Relaxed structures: F-43m GaAs(110) on R-3m RbNdO2(10-14)

4 cells of GaAs(110) on 3 of RbNdO2(10-14), with [1-10] along [20-2-1]; the film is strained by −3.0% and −3.5% in the plane and +2.1% along its normal. The learned potential PET-MAD placed the film on the substrate, for up to three pairs of terminations. DFT then relaxed up to 6 Å on each side of the interface, with the rest of the substrate held and the rest of the film rigid, and the same atoms of each slab alone.

The interface (48 As, 48 Ga, 21 Nd, 42 O and 21 Rb atoms), relaxed in r2SCAN+rVV10:
180
Lattice="0 7.7528 0 -10.9017 0 0 0 0 56" pbc="T T F"
Rb -10.897 5.156 6.805
Rb -7.263 5.156 6.805
Rb -3.629 5.156 6.805
O -9.087 7.481 7.031
O -5.453 7.481 7.031
O -1.819 7.481 7.031
Nd -7.27 1.206 7.155
Nd -3.636 1.206 7.155
Nd -0.003 1.206 7.155
O -9.086 2.878 7.347
O -5.452 2.878 7.347
O -1.818 2.878 7.347
O -10.9 1.465 9.503
O -7.267 1.465 9.503
O -3.633 1.465 9.503
Nd -9.088 3.103 9.733
Nd -5.454 3.103 9.733
Nd -1.82 3.103 9.733
Rb -9.081 6.901 9.787
Rb -5.447 6.901 9.787
Rb -1.813 6.901 9.787
O -7.268 4.665 10.013
O -3.634 4.665 10.013
O 0 4.665 10.013
O -9.085 3.244 12.254
O -5.451 3.244 12.254
O -1.817 3.244 12.254
Rb -7.268 0.94 12.49
Rb -3.634 0.94 12.49
Rb 0 0.94 12.49
Nd -7.268 4.816 12.49
Nd -3.634 4.816 12.49
Nd 0 4.816 12.49
O -9.085 6.388 12.726
O -5.451 6.388 12.726
O -1.817 6.388 12.726
O -7.268 4.948 14.9
O -3.634 4.948 14.9
O 0 4.948 14.9
Rb -9.085 2.643 15.136
Rb -5.451 2.643 15.136
Rb -1.817 2.643 15.136
Nd -9.085 6.519 15.136
Nd -5.451 6.519 15.136
Nd -1.817 6.519 15.136
O -7.268 0.338 15.372
O -3.634 0.338 15.372
O 0 0.338 15.372
O -9.085 6.651 17.547
O -5.451 6.651 17.547
O -1.817 6.651 17.547
Nd -7.268 0.47 17.783
Nd -3.634 0.47 17.783
Nd 0 0.47 17.783
Rb -7.268 4.346 17.783
Rb -3.634 4.346 17.783
Rb 0 4.346 17.783
O -9.085 2.042 18.018
O -5.451 2.042 18.018
O -1.817 2.042 18.018
O -7.26 0.619 20.2
O -3.628 0.601 20.204
O -0.016 0.592 20.205
Nd -5.456 2.155 20.426
Rb -9.083 6.066 20.434
Rb -5.478 6.057 20.402
Rb -1.793 6.095 20.425
Nd -9.092 2.125 20.468
Nd -1.806 2.174 20.476
O -7.278 3.732 20.692
O -3.609 3.777 20.745
O -0.019 3.768 20.794
O -9.093 2.287 22.823
O -5.433 2.311 22.791
O -1.817 2.322 22.814
Nd -7.275 3.957 22.983
O -9.11 5.37 23.047
O -5.431 5.369 23.048
Rb -3.68 0.042 23.075
Nd -10.806 3.813 23.137
Nd -3.731 3.814 23.081
Rb -7.191 0.034 23.379
Rb -0.008 7.743 23.416
O -1.73 5.228 24.224
Ga -2.318 5.382 25.968
As -9.098 3.505 26.141
As -3.825 3.471 26.233
As -3.794 7.337 26.224
As -9.11 7.421 26.236
Ga -2.582 1.54 26.782
Ga -7.912 1.596 26.937
Ga -7.929 5.458 26.86
As -0.921 5.448 28.193
Ga -10.323 3.58 28.342
As -0.797 1.587 28.411
Ga -4.812 3.534 28.427
Ga -10.348 7.337 28.376
Ga -4.782 7.365 28.423
As -6.242 5.457 28.536
As -6.197 1.571 28.567
As -9.031 3.518 30.442
Ga -2.06 5.453 30.393
Ga -7.62 1.574 30.527
Ga -2.113 1.587 30.48
As -3.51 3.536 30.481
Ga -7.619 5.454 30.534
As -9.035 7.387 30.454
As -3.5 7.38 30.487
As -6.254 1.578 32.518
As -0.803 1.578 32.518
Ga -10.301 3.515 32.518
Ga -4.851 3.515 32.518
As -6.254 5.455 32.518
As -0.803 5.455 32.518
Ga -10.301 7.392 32.518
Ga -4.851 7.392 32.518
Ga -7.576 1.577 34.558
Ga -2.125 1.577 34.558
As -8.98 3.516 34.558
As -3.529 3.516 34.558
Ga -7.576 5.454 34.558
Ga -2.125 5.454 34.558
As -8.98 7.393 34.558
As -3.529 7.393 34.558
As -6.254 1.578 36.597
As -0.803 1.578 36.597
Ga -10.301 3.515 36.597
Ga -4.851 3.515 36.597
As -6.254 5.455 36.597
As -0.803 5.455 36.597
Ga -10.301 7.392 36.597
Ga -4.851 7.392 36.597
Ga -7.576 1.577 38.636
Ga -2.125 1.577 38.636
As -8.98 3.516 38.636
As -3.529 3.516 38.636
Ga -7.576 5.454 38.636
Ga -2.125 5.454 38.636
As -8.98 7.393 38.636
As -3.529 7.393 38.636
As -6.254 1.578 40.676
As -0.803 1.578 40.676
Ga -10.301 3.515 40.676
Ga -4.851 3.515 40.676
As -6.254 5.455 40.676
As -0.803 5.455 40.676
Ga -10.301 7.392 40.676
Ga -4.851 7.392 40.676
Ga -7.576 1.577 42.715
Ga -2.125 1.577 42.715
As -8.98 3.516 42.715
As -3.529 3.516 42.715
Ga -7.576 5.454 42.715
Ga -2.125 5.454 42.715
As -8.98 7.393 42.715
As -3.529 7.393 42.715
Ga -10.317 3.514 44.728
Ga -4.867 3.514 44.728
Ga -10.317 7.391 44.728
Ga -4.867 7.391 44.728
As -6.28 1.576 44.775
As -0.829 1.576 44.775
As -6.28 5.453 44.775
As -0.829 5.453 44.775
As -8.979 3.511 46.758
As -3.529 3.511 46.758
As -8.979 7.388 46.758
As -3.529 7.388 46.758
Ga -7.558 1.573 46.891
Ga -2.107 1.573 46.891
Ga -7.558 5.45 46.891
Ga -2.107 5.45 46.891
Ga -10.72 3.509 48.409
Ga -5.27 3.509 48.409
Ga -10.72 7.385 48.409
Ga -5.27 7.385 48.409
As -6.47 1.57 49.108
As -1.02 1.57 49.108
As -6.47 5.446 49.108
As -1.02 5.446 49.108

The strained slab of F-43m GaAs(110) alone (48 As and 48 Ga atoms), relaxed in r2SCAN+rVV10:
96
Lattice="0 7.7528 0 -10.9017 0 0 0 0 36" pbc="T T F"
As -9.202 3.562 6.497
As -3.751 3.562 6.497
As -9.202 7.438 6.497
As -3.751 7.438 6.497
Ga -8.001 1.623 7.202
Ga -2.55 1.623 7.202
Ga -8.001 5.5 7.202
Ga -2.55 5.5 7.202
Ga -10.288 3.563 8.716
Ga -4.837 3.563 8.716
Ga -10.288 7.439 8.716
Ga -4.837 7.439 8.716
As -6.264 1.625 8.854
As -0.813 1.625 8.854
As -6.264 5.501 8.854
As -0.813 5.501 8.854
As -9.019 3.564 10.83
As -3.568 3.564 10.83
As -9.019 7.441 10.83
As -3.568 7.441 10.83
Ga -7.602 1.626 10.889
Ga -2.152 1.626 10.889
Ga -7.602 5.503 10.889
Ga -2.151 5.503 10.889
As -6.265 1.628 12.902
As -0.814 1.628 12.902
Ga -10.312 3.565 12.902
Ga -4.862 3.565 12.902
As -6.265 5.504 12.902
As -0.814 5.504 12.902
Ga -10.312 7.442 12.902
Ga -4.862 7.442 12.902
Ga -7.587 1.627 14.941
Ga -2.136 1.627 14.941
As -8.991 3.566 14.941
As -3.54 3.566 14.941
Ga -7.587 5.503 14.941
Ga -2.136 5.503 14.941
As -8.991 7.442 14.941
As -3.54 7.442 14.941
As -6.265 1.628 16.98
As -0.814 1.628 16.98
Ga -10.312 3.565 16.98
Ga -4.862 3.565 16.98
As -6.265 5.504 16.98
As -0.814 5.504 16.98
Ga -10.312 7.442 16.98
Ga -4.862 7.442 16.98
Ga -7.587 1.627 19.02
Ga -2.136 1.627 19.02
As -8.991 3.566 19.02
As -3.54 3.566 19.02
Ga -7.587 5.503 19.02
Ga -2.136 5.503 19.02
As -8.991 7.442 19.02
As -3.54 7.442 19.02
As -6.265 1.628 21.059
As -0.814 1.628 21.059
Ga -10.312 3.565 21.059
Ga -4.862 3.565 21.059
As -6.265 5.504 21.059
As -0.814 5.504 21.059
Ga -10.312 7.442 21.059
Ga -4.862 7.442 21.059
Ga -7.587 1.627 23.099
Ga -2.136 1.627 23.099
As -8.991 3.566 23.099
As -3.54 3.566 23.099
Ga -7.587 5.503 23.099
Ga -2.136 5.503 23.099
As -8.991 7.442 23.099
As -3.54 7.442 23.099
Ga -10.328 3.564 25.111
Ga -4.877 3.564 25.111
Ga -10.328 7.44 25.111
Ga -4.877 7.44 25.111
As -6.291 1.626 25.158
As -0.84 1.626 25.158
As -6.291 5.503 25.158
As -0.84 5.503 25.158
As -8.99 3.561 27.141
As -3.539 3.561 27.141
As -8.99 7.437 27.141
As -3.539 7.437 27.141
Ga -7.569 1.623 27.274
Ga -2.118 1.623 27.274
Ga -7.569 5.499 27.274
Ga -2.118 5.499 27.274
Ga -10.731 3.558 28.793
Ga -5.28 3.558 28.793
Ga -10.731 7.435 28.793
Ga -5.28 7.435 28.793
As -6.481 1.62 29.491
As -1.03 1.62 29.491
As -6.481 5.496 29.491
As -1.03 5.496 29.491
